Relaxed surfaces of SiMnFe2 (Fm-3m)

Miller indices refer to the conventional cell with roughly a = 5.5 Å. A slab's termination, or an adsorbate's site, needn't be the most stable one. Unless it was free, the lattice is the bulk crystal's, which may come from another functional.

A (110) slab (24 Fe, 12 Mn and 12 Si atoms), relaxed in r2SCAN:
48
Lattice="6.809 0 0 2.2697 6.4544 0 0 0 24.108" pbc="T T F"
Fe 1.22 0.821 7.01
Fe 3.32 2.406 7.01
Fe 5.759 4.048 7.01
Fe 7.859 5.633 7.01
Mn 5.674 1.614 7.071
Mn 3.405 4.841 7.071
Si 3.405 0 7.191
Si 1.135 3.227 7.191
Si 0 0 9.09
Fe 4.548 0.781 9.1
Mn 2.27 1.614 9.107
Fe 6.801 2.447 9.1
Si 4.539 3.227 9.09
Fe 2.278 4.008 9.1
Mn 6.809 4.841 9.107
Fe 4.531 5.674 9.1
Si 3.405 0 11.076
Fe 1.134 0.774 11.071
Mn 5.674 1.614 11.077
Fe 3.405 2.453 11.071
Si 1.135 3.227 11.076
Fe 5.673 4.001 11.071
Mn 3.405 4.841 11.077
Fe 7.945 5.68 11.071
Si 0 0 13.032
Fe 4.538 0.774 13.037
Mn 2.27 1.614 13.031
Fe 6.81 2.453 13.037
Si 4.539 3.227 13.032
Fe 2.269 4.001 13.037
Mn 6.809 4.841 13.031
Fe 4.54 5.68 13.037
Si 3.405 0 15.018
Fe 1.143 0.781 15.008
Mn 5.674 1.614 15.001
Fe 3.396 2.447 15.008
Si 1.135 3.227 15.018
Fe 5.683 4.008 15.008
Mn 3.405 4.841 15.001
Fe 7.936 5.674 15.008
Si 0 0 16.917
Si 4.539 3.227 16.917
Mn 2.27 1.614 17.037
Mn 6.809 4.841 17.037
Fe 4.624 0.821 17.098
Fe 6.724 2.406 17.098
Fe 2.355 4.048 17.098
Fe 4.454 5.633 17.098

A (331) slab (32 Fe, 16 Mn and 16 Si atoms, net moment 1.7 μB), relaxed in r2SCAN:
64
Lattice="3.9312 0 0 0 17.1879 0 0 0 24.5078" pbc="T T F"
Mn 0 1.995 7.066
Fe 1.966 0.394 7.303
Fe 0 8.988 7.53
Si 1.966 7.548 7.797
Si 0 16.335 7.798
Fe 1.966 14.969 7.975
Fe 0 6.292 8.094
Mn 1.966 4.817 8.213
Mn 0 13.498 8.333
Fe 1.966 12.09 8.563
Fe 0 3.56 8.779
Si 1.966 2.259 9.039
Si 0 10.876 9.126
Fe 1.966 9.505 9.243
Fe 0 0.962 9.389
Mn 1.966 16.75 9.622
Mn 0 8.072 9.718
Fe 0 15.326 9.937
Fe 1.966 6.66 9.995
Si 1.966 13.999 10.311
Si 0 5.393 10.414
Fe 1.966 4.077 10.696
Fe 0 12.685 10.658
Mn 1.966 11.29 10.931
Mn 0 2.719 11.03
Fe 1.966 1.356 11.268
Fe 0 9.901 11.302
Si 0 0.005 11.587
Si 1.966 8.574 11.625
Fe 1.966 15.875 11.882
Fe 0 7.255 11.987
Mn 0 14.501 12.22
Mn 1.966 5.86 12.288
Fe 1.966 13.106 12.521
Fe 0 4.486 12.626
Si 1.966 3.168 12.92
Si 0 11.787 12.883
Fe 0 1.817 13.24
Fe 1.966 10.46 13.206
Mn 1.966 0.454 13.478
Mn 0 9.071 13.576
Fe 1.966 7.676 13.85
Fe 0 16.284 13.812
Si 1.966 14.968 14.094
Si 0 6.362 14.197
Fe 0 13.701 14.513
Fe 1.966 5.035 14.571
Mn 1.966 12.289 14.789
Mn 0 3.611 14.886
Fe 1.966 2.211 15.119
Fe 0 10.856 15.265
Si 1.966 9.485 15.382
Si 0 0.914 15.469
Fe 1.966 16.801 15.728
Fe 0 8.271 15.944
Mn 1.966 6.863 16.175
Mn 0 15.544 16.295
Fe 1.966 14.069 16.414
Fe 0 5.392 16.533
Si 1.966 4.026 16.71
Si 0 12.813 16.711
Fe 1.966 11.373 16.977
Fe 0 2.779 17.205
Mn 1.966 1.178 17.442

A (111) slab (8 Fe, 4 Mn and 4 Si atoms, net moment 1.3 μB), relaxed in r2SCAN with the first 6 atoms held:
16
Lattice="3.9312 0 0 -1.9656 3.4045 0 0 0 26.3512" pbc="T T F"
Fe 0 0 11.205
Si 1.966 1.135 11.981
Fe 0 2.27 12.757
Mn 0 0 13.594
Fe 1.966 1.135 14.432
Si 0 2.27 15.208
Mn 1.966 1.135 6.844
Fe 0 2.27 8.012
Si 0 0 8.751
Fe 1.966 1.135 9.41
Mn 0 2.27 10.349
Fe 0 0 15.999
Mn 1.966 1.135 16.791
Fe 0 2.27 17.798
Si 0 0 18.384
Fe 1.966 1.135 19.099

A (100) slab (16 Fe, 8 Mn and 8 Si atoms), relaxed in r2SCAN with the first 16 atoms held:
32
Lattice="3.9312 0 0 0 7.8908 0 0 0 24.0445" pbc="T T F"
Fe 1.966 0.018 9.925
Fe 1.966 3.964 9.925
Fe 0 1.94 9.96
Fe 0 5.886 9.96
Si 1.966 1.959 11.335
Mn 0 3.931 11.335
Si 1.966 5.904 11.335
Mn 0 7.877 11.335
Fe 0 1.977 12.71
Fe 1.966 3.899 12.745
Fe 0 5.922 12.71
Fe 1.966 7.844 12.745
Mn 1.966 1.944 14.12
Si 0 3.917 14.12
Mn 1.966 5.89 14.12
Si 0 7.862 14.12
Fe 0 1.737 6.932
Fe 0 5.682 6.932
Fe 1.966 0.073 6.976
Fe 1.966 4.018 6.976
Mn 1.966 2.027 8.494
Mn 1.966 5.972 8.494
Si 0 3.883 8.587
Si 0 7.829 8.587
Fe 1.966 3.936 15.523
Fe 1.966 7.881 15.523
Fe 0 1.893 15.558
Fe 0 5.838 15.558
Si 1.966 1.943 16.756
Si 1.966 5.888 16.756
Mn 0 3.839 17.075
Mn 0 7.784 17.075
